Relaxed structures from a DFT study of one added water molecule (whole or as two hydroxyls) in amorphous In-Zn oxide (In:Zn = 5:1)

They can include metastable forms and reference structures, such as a clean host or a free molecule. Learned potentials proposed many of the starting structures, and made any amorphous part.

A periodic cell (H2In60O103Zn12), relaxed in r2SCAN:
177
Lattice="13.2354 0 0 0 13.2354 0 0 0 13.2354" pbc="T T T"
O 10.916 3.032 0.052
O 3.461 4.305 0.16
Zn 0.049 6.407 0.259
In 6.701 6.197 0.368
O 0.813 11.654 0.524
O 8.301 1.819 0.626
In 7.378 13.172 0.557
In 12.861 3.085 0.79
O 4.715 7.002 0.774
O 9.056 8.609 0.826
O 11.247 10.539 0.88
O 5.327 12.76 0.877
O 6.65 4.125 1.105
O 11.226 6.304 1.133
O 0.115 1.047 1.226
O 1.656 6.388 1.242
In 11.153 8.502 1.274
O 2.168 9.298 1.335
In 4.294 8.993 1.363
In 12.089 12.416 1.444
O 3.455 1.989 1.473
Zn 4.905 3.38 1.493
H 4.567 11.573 1.61
Zn 2.435 4.729 1.798
O 6.392 9.458 1.843
O 4.143 10.936 2.251
O 10.543 0.18 2.387
In 7.862 2.934 2.396
O 1.008 3.6 2.368
In 1.853 11.209 2.389
O 6.925 6.658 2.504
O 7.734 12.266 2.454
In 8.103 8.404 2.619
O 11.549 3.612 2.703
In 4.446 0.616 2.765
In 1.606 1.594 2.755
O 4.133 4.639 2.841
In 1.413 7.756 2.762
In 10.507 5.505 2.894
O 12.513 8.228 3.009
O 2.538 13.014 2.973
O 6.034 2.035 3.066
In 4.962 6.454 3.205
O 13.103 11.903 3.246
O 8.733 4.568 3.333
O 3.548 7.939 3.303
In 6.283 11.046 3.346
In 10.854 1.842 3.604
O 9.548 7.322 3.727
In 9.435 12.312 3.788
O 8.768 1.787 3.931
O 1.475 9.697 3.885
O 13.053 1.738 4.032
O 10.447 10.49 3.979
In 12.535 10.062 4.145
O 0.877 5.956 4.241
O 3.138 2.008 4.332
In 13.075 3.938 4.26
O 7.719 9.618 4.282
O 5.385 12.795 4.373
Zn 3.912 3.666 4.476
In 7.953 6.024 4.604
In 6.982 0.979 4.732
O 5.048 10.043 4.731
O 11.375 5.364 4.804
In 12.88 13.13 5.04
O 5.978 6.613 5.085
In 3.124 9.141 5.073
O 10.816 0.255 5.167
In 12.557 7.022 5.217
In 9.583 9.157 5.348
O 8.019 12.477 5.365
O 3.662 5.119 5.615
In 6.332 8.659 5.743
O 11.672 8.755 5.788
O 13.046 11.16 5.925
O 1.516 7.919 6.022
Zn 4.898 11.588 5.968
Zn 2.261 1.991 6.061
O 0.965 3.562 6.124
O 8.307 7.709 6.132
O 1.272 0.377 6.217
O 11.284 2.991 6.159
O 6.401 2.306 6.264
Zn 10.222 4.584 6.296
In 1.748 5.625 6.269
O 8.222 4.91 6.367
O 4.296 8.164 6.582
O 3.157 10.715 6.587
In 10.265 1.28 6.936
H 1.435 8.213 6.942
O 13.071 6.053 7.037
In 4.778 6.157 7.016
In 1.537 11.848 7.134
O 6.67 10.078 7.15
O 9.821 10.347 7.246
In 7.956 11.688 7.338
In 11.956 10.102 7.427
O 5.589 12.556 7.522
In 5.223 1.329 7.636
O 3.332 2.065 7.714
In 12.847 2.942 7.72
In 7.238 3.608 7.761
O 12.117 0.955 7.907
O 10.244 5.702 7.945
In 8.356 6.648 7.904
Zn 3.7 9.313 7.998
O 9.005 0.075 8.061
O 2.782 5.836 8.134
O 9.208 2.827 8.19
O 6.245 7.153 8.235
O 5.251 4.502 8.389
O 13.207 11.374 8.534
In 12.004 6.37 8.744
O 11.517 8.595 8.896
Zn 6.699 9.162 8.902
O 2.76 12.341 8.946
In 3.231 3.883 9.021
Zn 4.736 11.79 9.12
O 6.581 1.912 9.165
O 1.222 2.825 9.18
O 2.17 9.048 9.152
O 7.863 5.076 9.304
O 12.085 4.159 9.373
In 9.666 9.798 9.397
O 4.926 9.871 9.44
O 7.81 10.862 9.445
O 8.414 8.087 9.48
In 8.644 1.355 9.694
In 9.887 4.272 9.66
In 11.872 13.048 9.662
In 2.218 0.996 9.757
In 2.124 7.015 9.848
In 5.994 5.885 9.967
In 1.398 10.963 10.037
O 10.635 11.469 10.23
O 0.083 6.802 10.266
O 10.659 1.331 10.398
O 3.747 2.306 10.392
O 4.31 7.022 10.538
O 0.554 13.128 10.57
O 2.341 5.017 10.749
Zn 5.56 1.373 10.755
O 5.473 12.601 10.758
In 0.46 4.004 10.872
O 10.523 6.044 10.857
Zn 7.438 12.017 10.873
In 12.157 8.408 10.984
O 8.865 3.127 11.183
In 4.038 9.054 11.15
O 13.164 10.18 11.257
In 8.9 7.307 11.462
O 10.175 9.041 11.481
O 8.054 0.482 11.553
O 2.752 10.733 11.645
O 5.911 5.087 11.858
O 2.371 7.912 11.949
O 2.856 0.358 12.072
O 6.993 7.837 12.131
O 1.046 2.471 12.284
In 10.416 11.11 12.295
In 9.981 1.427 12.404
In 7.186 3.404 12.395
In 3.536 6.096 12.415
In 4.253 12.075 12.408
O 5.556 2.089 12.518
In 0.806 0.261 12.621
In 3.338 2.393 12.558
O 12.799 4.793 12.618
In 10.601 5.001 12.749
O 5.085 10.013 12.73
O 8.186 11.361 12.675
O 11.31 13.009 12.743
O 8.611 5.626 12.829
In 1.151 9.631 12.834
O 12.72 8.184 13.056
In 7.222 9.613 13.152

A periodic cell (H2In60O103Zn12), relaxed in HSE06:
177
Lattice="13.2354 0 0 0 13.2354 0 0 0 13.2354" pbc="T T T"
O 10.906 3.038 0.053
O 3.445 4.327 0.136
Zn 0.04 6.397 0.265
In 6.724 6.21 0.363
O 0.811 11.646 0.525
O 8.283 1.79 0.637
In 7.401 13.14 0.58
In 12.851 3.067 0.774
O 4.731 7.013 0.757
O 9.073 8.649 0.876
O 11.265 10.528 0.861
O 5.346 12.761 0.862
O 6.658 4.127 1.081
O 0.111 1.04 1.206
O 11.208 6.296 1.158
O 1.605 6.403 1.301
In 11.166 8.5 1.267
In 4.293 8.996 1.341
O 2.174 9.311 1.332
In 12.082 12.404 1.429
O 3.468 2.013 1.459
Zn 4.895 3.422 1.477
H 4.569 11.573 1.61
Zn 2.418 4.746 1.779
O 6.386 9.454 1.85
O 4.146 10.933 2.235
O 0.99 3.59 2.337
O 10.573 0.143 2.438
In 7.847 2.934 2.386
In 1.854 11.215 2.384
O 6.921 6.668 2.479
O 7.752 12.23 2.46
In 8.101 8.395 2.634
In 4.456 0.634 2.737
In 1.607 1.604 2.744
O 11.53 3.598 2.729
O 4.126 4.675 2.829
In 1.412 7.792 2.771
In 10.489 5.487 2.912
O 2.552 13.031 2.9
O 12.52 8.255 3.003
O 6.033 2.042 3.074
In 4.973 6.478 3.182
O 13.105 11.889 3.233
O 8.7 4.576 3.321
O 3.554 7.947 3.295
In 6.285 11.037 3.344
In 10.845 1.827 3.606
O 9.523 7.298 3.748
In 9.438 12.298 3.809
O 8.763 1.786 3.898
O 1.491 9.711 3.884
O 13.055 1.736 4.021
O 10.449 10.49 4.019
In 12.535 10.062 4.15
O 3.102 2.035 4.315
In 13.074 3.93 4.25
O 0.849 5.926 4.269
O 7.721 9.605 4.285
O 5.399 12.803 4.336
Zn 3.896 3.689 4.451
In 7.947 6.018 4.618
In 6.991 0.984 4.724
O 5.056 10.055 4.738
O 11.364 5.353 4.813
In 12.874 13.121 5.007
O 5.982 6.628 5.062
In 3.141 9.145 5.067
O 10.826 0.278 5.19
In 12.548 7.002 5.23
In 9.588 9.139 5.354
O 8.029 12.494 5.372
O 3.65 5.111 5.636
In 6.34 8.668 5.749
O 11.681 8.741 5.784
O 13.025 11.163 5.919
Zn 4.881 11.615 5.948
O 1.55 7.903 5.994
Zn 2.231 1.99 6.051
O 0.929 3.563 6.139
O 8.307 7.714 6.147
O 1.259 0.356 6.187
O 11.28 2.983 6.233
O 6.435 2.295 6.267
Zn 10.23 4.583 6.324
In 1.735 5.61 6.276
O 8.226 4.915 6.376
O 4.314 8.171 6.573
O 3.137 10.715 6.584
H 1.448 8.195 6.906
In 10.291 1.266 6.977
In 4.767 6.162 7.007
O 13.082 6.102 7.058
O 6.699 10.094 7.141
In 1.521 11.849 7.126
O 9.838 10.34 7.251
In 7.996 11.681 7.33
In 11.96 10.092 7.421
O 5.535 12.583 7.506
In 5.22 1.353 7.617
O 3.351 2.114 7.667
In 12.842 2.929 7.75
In 7.247 3.607 7.761
In 8.356 6.647 7.908
O 12.119 0.945 7.974
O 10.244 5.707 7.973
Zn 3.709 9.316 7.991
O 8.996 0.085 8.066
O 2.776 5.83 8.133
O 9.201 2.828 8.22
O 6.247 7.143 8.219
O 5.249 4.507 8.378
O 0.006 11.326 8.525
In 12.005 6.362 8.76
O 11.514 8.602 8.901
Zn 6.714 9.181 8.893
O 2.729 12.36 8.949
In 3.224 3.869 8.997
Zn 4.716 11.804 9.106
O 6.569 1.915 9.152
O 1.218 2.801 9.186
O 2.229 9.034 9.205
O 7.856 5.078 9.297
O 12.098 4.159 9.39
In 9.681 9.794 9.403
O 4.938 9.885 9.434
O 7.844 10.868 9.438
O 8.422 8.087 9.475
In 8.627 1.358 9.701
In 9.878 4.271 9.671
In 11.86 13.055 9.723
In 2.188 0.988 9.791
In 5.985 5.874 9.934
In 2.126 6.998 9.855
In 1.414 10.951 10.034
O 0.083 6.834 10.257
O 10.671 11.443 10.257
O 10.629 1.324 10.423
O 3.72 2.291 10.372
O 4.324 7.026 10.519
O 0.542 13.118 10.613
Zn 5.544 1.363 10.741
O 2.342 5.006 10.725
O 5.461 12.594 10.752
In 0.475 3.992 10.879
O 10.513 6.013 10.866
Zn 7.419 12.01 10.87
In 12.163 8.429 10.98
In 4.022 9.061 11.12
O 8.838 3.135 11.192
O 13.213 10.155 11.256
In 8.908 7.3 11.442
O 8.035 0.478 11.54
O 10.179 9.027 11.482
O 2.761 10.739 11.648
O 5.917 5.125 11.845
O 2.407 7.893 11.958
O 2.886 0.357 12.091
O 7.036 7.848 12.154
O 1.063 2.461 12.277
In 10.376 11.103 12.315
In 9.944 1.441 12.413
In 7.162 3.42 12.377
In 3.612 6.094 12.376
In 4.272 12.061 12.406
O 5.533 2.139 12.476
In 3.343 2.407 12.547
O 12.8 4.777 12.619
In 0.868 0.246 12.651
O 5.085 9.996 12.716
O 8.164 11.349 12.677
In 10.601 5.007 12.765
O 8.626 5.651 12.829
In 1.169 9.609 12.832
O 11.199 13 12.787
O 12.718 8.175 13.047
In 7.221 9.605 13.177

A periodic cell (H2In60O103Zn12), relaxed in r2SCAN:
177
Lattice="13.2354 0 0 0 13.2354 0 0 0 13.2354" pbc="T T T"
O 10.945 3.009 0.077
O 3.384 4.333 0.158
Zn 0.007 6.337 0.345
In 6.825 6.254 0.421
O 0.728 11.71 0.439
In 7.598 13.149 0.621
O 8.312 1.889 0.673
In 12.886 3.069 0.784
O 9.029 8.559 0.845
O 4.841 6.941 0.863
O 11.294 10.467 0.866
O 6.659 4.18 1.124
O 11.197 6.229 1.148
In 4.055 8.931 1.127
O 5.572 12.919 1.129
O 0.141 1.041 1.263
O 1.601 6.346 1.318
In 11.129 8.442 1.279
Zn 4.857 3.568 1.391
O 3.481 2.105 1.532
In 12.091 12.365 1.451
O 1.695 9.4 1.681
O 3.922 10.96 1.66
O 6.301 9.408 1.796
Zn 2.43 4.721 1.887
In 1.889 11.421 2.195
O 10.527 0.066 2.403
O 0.952 3.615 2.387
O 7.809 12.079 2.429
In 7.787 2.985 2.454
O 7.025 6.697 2.556
O 11.485 3.574 2.749
In 8.1 8.536 2.663
In 4.484 0.77 2.795
In 1.63 1.64 2.801
In 1.361 7.656 2.85
O 4.138 4.726 2.868
In 10.473 5.492 2.945
In 5.904 11.215 2.851
O 12.397 8.127 3.024
In 4.993 6.562 3.081
O 2.604 13.068 3.088
O 3.535 8.025 3.183
O 13.221 11.793 3.248
O 5.92 2.337 3.408
O 8.724 4.54 3.459
In 10.809 1.763 3.553
O 9.543 7.321 3.741
O 8.71 1.714 3.85
In 9.375 12.215 3.833
O 13.046 1.69 4.034
O 10.492 10.468 3.991
In 12.553 10.003 4.174
O 3.12 2.123 4.341
In 13.006 3.867 4.283
O 0.943 5.866 4.32
O 7.788 9.703 4.319
O 5.442 12.837 4.312
Zn 4.411 3.529 4.399
O 5.021 10.14 4.54
In 7.918 6.085 4.609
O 1.175 8.863 4.59
In 6.991 1.012 4.835
O 11.413 5.347 4.856
O 5.918 6.718 5.044
In 3.168 9.216 4.977
O 10.818 0.247 5.145
In 12.568 7.053 5.084
In 12.892 13.116 5.071
In 9.604 9.153 5.382
O 8.109 12.609 5.503
In 6.341 8.765 5.591
O 3.815 4.812 5.726
O 11.633 8.704 5.819
O 13.024 11.192 5.931
Zn 5.031 11.59 5.944
Zn 2.305 1.96 6.04
O 8.255 7.738 6.136
O 11.228 2.964 6.182
O 0.876 3.499 6.16
In 1.854 5.369 6.196
O 1.264 0.382 6.322
Zn 10.148 4.544 6.281
O 6.403 2.327 6.367
O 8.165 4.947 6.402
O 4.083 8.116 6.519
O 3.218 10.742 6.535
In 10.215 1.223 6.916
In 4.817 6.152 6.949
O 0.191 6.511 6.985
O 6.571 10.133 7.074
In 1.536 11.774 7.133
H 0.674 7.993 7.209
O 9.851 10.344 7.28
O 0.827 8.966 7.431
In 7.974 11.682 7.386
In 12.068 10.008 7.468
O 5.601 12.558 7.578
In 5.261 1.319 7.744
O 3.338 2.018 7.744
In 12.794 2.852 7.74
O 12.074 0.9 7.895
In 7.232 3.64 7.855
O 10.298 5.733 7.891
In 8.364 6.671 7.886
Zn 3.736 9.354 7.961
O 9.021 0.072 8.146
O 2.822 5.745 8.054
O 9.2 2.853 8.216
O 6.194 7.178 8.224
H 1.308 8.975 8.316
O 5.287 4.527 8.474
In 12.098 6.397 8.615
O -0.001 11.4 8.603
Zn 6.696 9.192 8.846
O 11.481 8.523 8.936
O 2.778 12.298 8.957
O 1.212 2.851 9.15
In 3.311 3.836 9.051
Zn 4.769 11.838 9.244
O 6.584 1.921 9.279
O 12.13 4.222 9.3
O 7.902 5.165 9.357
O 8.393 8.112 9.439
O 2.361 9.019 9.428
In 9.684 9.802 9.4
O 4.948 9.904 9.385
O 7.804 10.872 9.444
In 2.194 1.009 9.537
In 9.93 4.313 9.638
In 8.669 1.377 9.744
In 2.214 6.892 9.708
In 11.878 13.02 9.665
In 5.992 5.977 9.991
O 0.19 6.795 10.184
In 1.395 11.101 10.191
O 10.672 11.44 10.259
O 10.716 1.346 10.411
O 3.698 2.189 10.411
O 4.219 7.073 10.552
O 0.606 13.195 10.578
O 2.403 4.995 10.728
Zn 5.551 1.289 10.877
In 0.496 4.023 10.855
O 10.578 6.048 10.866
Zn 7.396 11.994 10.931
O 5.453 12.563 10.943
In 12.151 8.32 10.988
In 3.983 9.171 11.1
O 8.906 3.149 11.179
O 13.212 10.068 11.267
In 8.914 7.266 11.383
O 10.169 9.005 11.48
O 8.105 0.467 11.604
O 2.72 10.787 11.788
O 5.862 5.174 11.883
O 7.037 7.784 12.091
O 1.065 2.493 12.289
In 10.416 11.067 12.312
In 10.012 1.425 12.412
In 7.225 3.475 12.398
In 3.716 6.103 12.441
O 2.958 0.315 12.451
O 5.546 2.244 12.519
In 0.877 0.322 12.635
In 3.338 2.385 12.576
O 12.799 4.777 12.585
O 2.826 8.153 12.62
O 5.22 10.031 12.587
In 10.607 4.961 12.742
O 8.231 11.316 12.676
O 8.605 5.538 12.767
In 4.3 11.997 12.835
O 11.257 12.978 12.783
In 1.099 9.615 12.945
O 12.708 8.092 13.038
In 7.226 9.569 13.133

A periodic cell (H2In60O103Zn12), relaxed in HSE06:
177
Lattice="13.2354 0 0 0 13.2354 0 0 0 13.2354" pbc="T T T"
O 10.944 3.017 0.063
O 3.385 4.36 0.128
Zn 0.001 6.334 0.349
In 6.85 6.261 0.427
O 0.729 11.716 0.43
In 7.603 13.136 0.632
O 8.308 1.862 0.686
In 12.881 3.05 0.761
O 11.317 10.463 0.848
O 4.866 6.954 0.857
O 9.06 8.604 0.894
O 6.674 4.181 1.101
In 4.072 8.936 1.12
O 5.58 12.914 1.116
O 0.14 1.038 1.24
O 11.19 6.224 1.169
In 11.15 8.447 1.282
Zn 4.86 3.603 1.376
O 1.573 6.359 1.355
In 12.089 12.36 1.437
O 3.488 2.142 1.523
O 1.694 9.412 1.671
O 3.925 10.953 1.652
O 6.314 9.424 1.813
Zn 2.42 4.727 1.86
In 1.89 11.425 2.176
In 7.778 2.981 2.446
O 0.935 3.609 2.361
O 7.81 12.077 2.437
O 10.569 0.03 2.473
O 7.024 6.709 2.546
In 8.108 8.525 2.679
In 4.49 0.788 2.758
In 1.626 1.65 2.789
O 11.463 3.554 2.776
O 4.14 4.757 2.847
In 5.897 11.228 2.845
In 1.365 7.684 2.858
In 10.456 5.471 2.951
O 12.403 8.143 3.036
O 2.613 13.09 3.011
In 5.004 6.581 3.075
O 3.552 8.039 3.172
O 13.232 11.777 3.24
O 5.921 2.332 3.389
O 8.691 4.552 3.435
In 10.798 1.75 3.573
O 8.702 1.72 3.838
O 9.534 7.293 3.761
In 9.374 12.191 3.845
O 13.052 1.689 4.027
O 10.502 10.467 4.033
In 12.561 9.999 4.186
O 3.092 2.13 4.332
In 13.007 3.862 4.267
O 0.923 5.865 4.337
O 7.815 9.672 4.335
O 5.437 12.855 4.279
Zn 4.357 3.551 4.37
O 5.04 10.153 4.549
In 7.92 6.082 4.62
O 1.209 8.893 4.573
In 6.996 1.008 4.817
O 11.408 5.332 4.85
O 5.933 6.736 5.033
In 3.195 9.219 4.972
In 12.886 13.098 5.034
In 12.549 7.032 5.086
O 10.829 0.269 5.181
In 9.618 9.131 5.397
O 8.098 12.595 5.488
In 6.361 8.777 5.601
O 3.792 4.855 5.702
O 11.645 8.689 5.822
O 13.01 11.187 5.932
Zn 5.013 11.615 5.929
Zn 2.276 1.95 6.035
O 11.228 2.967 6.243
O 0.857 3.501 6.161
In 1.831 5.363 6.202
O 8.265 7.732 6.156
O 1.254 0.351 6.276
Zn 10.158 4.553 6.305
O 6.426 2.305 6.366
O 8.17 4.945 6.404
O 4.108 8.128 6.507
O 3.198 10.741 6.529
In 4.806 6.16 6.931
In 10.253 1.221 6.96
O 0.164 6.495 6.992
O 6.609 10.136 7.079
In 1.521 11.773 7.124
H 0.648 7.97 7.223
O 9.869 10.332 7.293
O 0.813 8.935 7.445
In 8.016 11.671 7.372
In 12.075 9.998 7.471
O 5.553 12.572 7.563
In 5.258 1.329 7.727
O 3.337 2.023 7.733
In 12.79 2.867 7.76
In 7.238 3.629 7.842
O 10.292 5.737 7.92
In 8.355 6.665 7.895
O 12.088 0.916 7.962
O 2.814 5.744 8.045
Zn 3.728 9.352 7.956
O 9.009 0.085 8.133
O 9.194 2.852 8.245
O 6.185 7.156 8.216
H 1.305 8.951 8.316
O 5.271 4.512 8.451
In 12.092 6.394 8.634
O 0.013 11.386 8.6
Zn 6.707 9.207 8.847
O 11.481 8.527 8.946
In 3.298 3.826 9.039
O 2.752 12.312 8.952
O 1.205 2.838 9.149
Zn 4.753 11.838 9.23
O 6.572 1.915 9.261
O 12.133 4.223 9.321
O 7.882 5.152 9.339
O 8.394 8.108 9.445
O 2.371 8.993 9.42
In 9.694 9.796 9.41
O 4.946 9.9 9.384
O 7.834 10.878 9.439
In 2.18 1.011 9.532
In 9.913 4.313 9.648
In 8.653 1.372 9.746
In 2.211 6.877 9.704
In 11.877 13.02 9.707
In 5.968 5.945 9.953
O 0.186 6.821 10.177
In 1.402 11.107 10.186
O 10.708 11.413 10.284
O 10.682 1.316 10.435
O 3.674 2.181 10.405
O 4.215 7.064 10.553
O 0.61 13.19 10.604
O 2.388 4.983 10.692
Zn 5.551 1.282 10.87
In 0.502 4.012 10.859
O 10.556 6.02 10.874
Zn 7.38 11.989 10.929
O 5.439 12.556 10.934
In 12.163 8.344 10.987
In 3.983 9.171 11.094
O 8.884 3.15 11.182
O 0.028 10.044 11.262
In 8.92 7.267 11.38
O 10.176 8.993 11.481
O 8.075 0.47 11.591
O 2.732 10.79 11.772
O 5.886 5.207 11.865
O 7.084 7.803 12.142
O 1.08 2.489 12.285
In 10.383 11.062 12.331
In 9.976 1.44 12.418
In 7.213 3.498 12.38
In 3.767 6.123 12.438
O 2.996 0.324 12.488
O 5.539 2.284 12.483
In 0.937 0.321 12.648
In 3.35 2.4 12.567
O 12.805 4.767 12.586
O 2.853 8.16 12.629
O 5.225 10.021 12.585
O 8.213 11.315 12.681
In 10.613 4.971 12.755
O 8.621 5.555 12.775
In 4.313 11.984 12.828
O 11.145 12.972 12.837
In 1.117 9.608 12.943
O 12.708 8.091 13.033
In 7.229 9.575 13.166
